Relaxed structures: I41/amd YSi2(103) on R-3m Bi(0001)

4 cells of YSi2(103) on 8 of Bi(0001), with [010] along [10-10]; the film is strained by −0.9% and −3.8% in the plane and +2.9% along its normal. The learned potential PET-MAD placed the film on the substrate, for up to three pairs of terminations. DFT then relaxed up to 6 Å on each side of the interface, with the rest of the substrate held and the rest of the film rigid, and the same atoms of each slab alone.

The interface (48 Bi, 64 Si and 32 Y atoms), relaxed in r2SCAN+rVV10:
144
Lattice="0 7.8353 0 -18.0948 0 0 0 0 38.4" pbc="T T F"
Bi -13.577 2.616 7.412
Bi -9.053 2.616 7.412
Bi -4.53 2.616 7.412
Bi -0.006 2.616 7.412
Bi -15.839 6.534 7.412
Bi -11.315 6.534 7.412
Bi -6.792 6.534 7.412
Bi -2.268 6.534 7.412
Bi -13.579 0.007 9.013
Bi -9.055 0.007 9.013
Bi -4.531 0.007 9.013
Bi -0.007 0.007 9.013
Bi -15.84 3.924 9.013
Bi -11.317 3.924 9.013
Bi -6.793 3.924 9.013
Bi -2.269 3.924 9.013
Bi -15.836 1.305 11.559
Bi -11.312 1.305 11.559
Bi -6.788 1.305 11.559
Bi -2.265 1.305 11.559
Bi -13.574 5.223 11.559
Bi -9.05 5.223 11.559
Bi -4.527 5.223 11.559
Bi -0.003 5.223 11.559
Bi -13.562 2.607 13.164
Bi -9.049 2.597 13.181
Bi -4.549 2.601 13.18
Bi -0.004 2.609 13.168
Bi -15.832 6.518 13.176
Bi -11.311 6.533 13.169
Bi -6.781 6.522 13.165
Bi -2.264 6.526 13.186
Bi -0.085 0.093 15.494
Bi -11.219 3.909 15.463
Bi -9.017 0.1 15.566
Bi -15.624 3.749 15.576
Bi -2.411 3.821 15.589
Bi -13.609 7.802 15.576
Bi -4.702 7.827 15.577
Bi -6.719 3.891 15.669
Bi -18.043 5.169 16.816
Bi -11.323 1.324 17.096
Bi -2.362 1.185 17.238
Bi -13.446 5.199 17.191
Bi -15.875 1.197 17.335
Bi -6.841 1.322 17.347
Bi -9.063 5.259 17.253
Bi -4.532 5.259 17.32
Si -0.11 1.504 19.459
Si -9.272 3.335 19.45
Si -0.195 5.437 19.519
Si -9.28 7.362 19.463
Si -5.362 3.451 19.905
Si -5.368 7.321 19.949
Si -14.463 1.492 19.96
Si -14.53 5.392 20.004
Y -2.263 3.449 20.295
Y -11.356 5.378 20.337
Y -2.267 7.361 20.333
Y -11.36 1.458 20.351
Y -7.524 1.444 20.931
Si -4.468 1.475 20.862
Si -13.548 3.445 20.902
Si -4.469 5.384 20.942
Si -13.549 7.349 20.859
Y -7.517 5.381 21.01
Y -16.581 3.462 21.085
Y -16.59 7.351 21.069
Si -0.617 1.489 21.699
Si -9.672 3.435 21.709
Si -9.683 7.324 21.73
Si -0.632 5.394 21.779
Si -2.815 1.486 22.519
Si -11.869 3.435 22.537
Si -11.891 7.339 22.528
Si -2.81 5.391 22.553
Si -7.944 3.428 23.239
Si -7.946 7.346 23.25
Si -17.016 1.481 23.282
Y -13.989 1.482 23.337
Y -4.929 3.427 23.331
Si -17.007 5.399 23.308
Y -13.984 5.391 23.346
Y -4.927 7.35 23.324
Y -10.08 1.471 24.117
Si -7.048 1.471 24.099
Si -16.114 3.434 24.131
Y -1.04 3.428 24.11
Y -10.077 5.386 24.107
Si -7.057 5.388 24.11
Si -16.11 7.361 24.123
Y -1.041 7.361 24.111
Si -3.162 1.462 24.848
Si -12.21 3.421 24.848
Si -3.162 5.38 24.848
Si -12.21 7.338 24.848
Si -5.319 1.491 25.663
Si -14.367 3.45 25.663
Si -5.319 5.409 25.663
Si -14.367 7.367 25.663
Y -16.501 1.483 26.365
Si -1.427 1.481 26.378
Si -10.475 3.44 26.378
Y -7.454 3.442 26.365
Y -16.501 5.4 26.365
Si -1.427 5.399 26.378
Si -10.475 7.357 26.378
Y -7.454 7.359 26.365
Y -12.595 1.479 27.186
Si -9.58 1.482 27.18
Y -3.547 3.438 27.186
Si -0.533 3.44 27.18
Y -12.595 5.396 27.186
Si -9.58 5.399 27.18
Y -3.547 7.355 27.186
Si -0.533 7.358 27.18
Si -5.695 1.476 27.936
Si -14.743 3.435 27.936
Si -5.695 5.394 27.936
Si -14.743 7.353 27.936
Si -7.892 1.48 28.755
Si -16.939 3.439 28.755
Si -7.892 5.398 28.755
Si -16.939 7.357 28.755
Y -0.983 1.482 29.506
Y -10.03 3.441 29.506
Y -0.983 5.399 29.506
Y -10.03 7.358 29.506
Si -4.024 1.485 29.58
Si -13.071 3.444 29.58
Si -4.024 5.403 29.58
Si -13.071 7.362 29.58
Y -15.266 1.483 30.172
Y -6.219 3.441 30.172
Y -15.266 5.4 30.172
Y -6.219 7.359 30.172
Si -12.168 1.484 30.494
Si -3.121 3.443 30.494
Si -12.168 5.402 30.494
Si -3.121 7.36 30.494
Si -8.264 1.481 31.012
Si -17.311 3.44 31.012
Si -8.264 5.398 31.012
Si -17.311 7.357 31.012

The strained slab of I41/amd YSi2(103) alone (64 Si and 32 Y atoms), relaxed in r2SCAN+rVV10:
96
Lattice="0 7.8353 0 -18.0948 0 0 0 0 25.6" pbc="T T F"
Si -0.266 1.479 7.076
Si -9.313 3.438 7.075
Si -0.266 5.396 7.076
Si -9.313 7.355 7.075
Si -14.483 1.479 7.535
Si -5.436 3.438 7.535
Si -14.483 5.397 7.535
Si -5.436 7.356 7.535
Y -11.366 1.479 7.936
Y -2.319 3.438 7.936
Y -11.366 5.397 7.936
Y -2.319 7.355 7.936
Si -4.506 1.479 8.425
Si -13.553 3.438 8.425
Si -4.506 5.397 8.425
Si -13.553 7.356 8.426
Y -7.568 1.479 8.584
Y -16.615 3.438 8.584
Y -7.568 5.396 8.584
Y -16.615 7.355 8.584
Si -0.668 1.478 9.317
Si -9.715 3.437 9.317
Si -0.668 5.396 9.317
Si -9.715 7.355 9.317
Si -2.871 1.479 10.106
Si -11.919 3.438 10.106
Si -2.871 5.397 10.106
Si -11.919 7.356 10.106
Si -17.04 1.479 10.849
Si -7.992 3.438 10.849
Si -17.04 5.397 10.849
Si -7.992 7.356 10.849
Y -14.024 1.479 10.873
Y -4.976 3.438 10.873
Y -14.024 5.396 10.873
Y -4.976 7.355 10.873
Y -10.12 1.477 11.683
Si -7.086 1.48 11.671
Si -16.134 3.438 11.671
Y -1.073 3.436 11.683
Y -10.12 5.394 11.683
Si -7.086 5.397 11.671
Si -16.134 7.356 11.671
Y -1.073 7.353 11.683
Si -3.199 1.465 12.407
Si -12.246 3.424 12.407
Si -3.199 5.383 12.407
Si -12.246 7.341 12.407
Si -5.356 1.494 13.222
Si -14.403 3.453 13.222
Si -5.356 5.412 13.222
Si -14.403 7.371 13.222
Y -16.538 1.486 13.924
Si -1.464 1.484 13.937
Si -10.511 3.443 13.937
Y -7.491 3.445 13.924
Y -16.538 5.404 13.924
Si -1.464 5.402 13.937
Si -10.511 7.361 13.937
Y -7.491 7.362 13.924
Y -12.631 1.482 14.745
Si -9.617 1.485 14.739
Y -3.584 3.441 14.745
Si -0.569 3.443 14.739
Y -12.631 5.4 14.745
Si -9.617 5.402 14.739
Y -3.584 7.358 14.745
Si -0.569 7.361 14.739
Si -5.732 1.48 15.495
Si -14.78 3.438 15.495
Si -5.732 5.397 15.495
Si -14.78 7.356 15.495
Si -7.928 1.483 16.314
Si -16.976 3.442 16.314
Si -7.928 5.401 16.314
Si -16.976 7.36 16.314
Si -4.06 1.488 17.139
Y -1.019 1.485 17.065
Si -13.108 3.447 17.139
Y -10.067 3.444 17.065
Si -4.06 5.406 17.139
Y -1.019 5.403 17.065
Si -13.108 7.365 17.139
Y -10.067 7.361 17.065
Y -15.303 1.486 17.731
Y -6.256 3.445 17.731
Y -15.303 5.403 17.731
Y -6.256 7.362 17.731
Si -12.205 1.487 18.053
Si -3.158 3.446 18.053
Si -12.205 5.405 18.053
Si -3.158 7.364 18.053
Si -8.301 1.484 18.571
Si -17.348 3.443 18.571
Si -8.301 5.402 18.571
Si -17.348 7.36 18.571
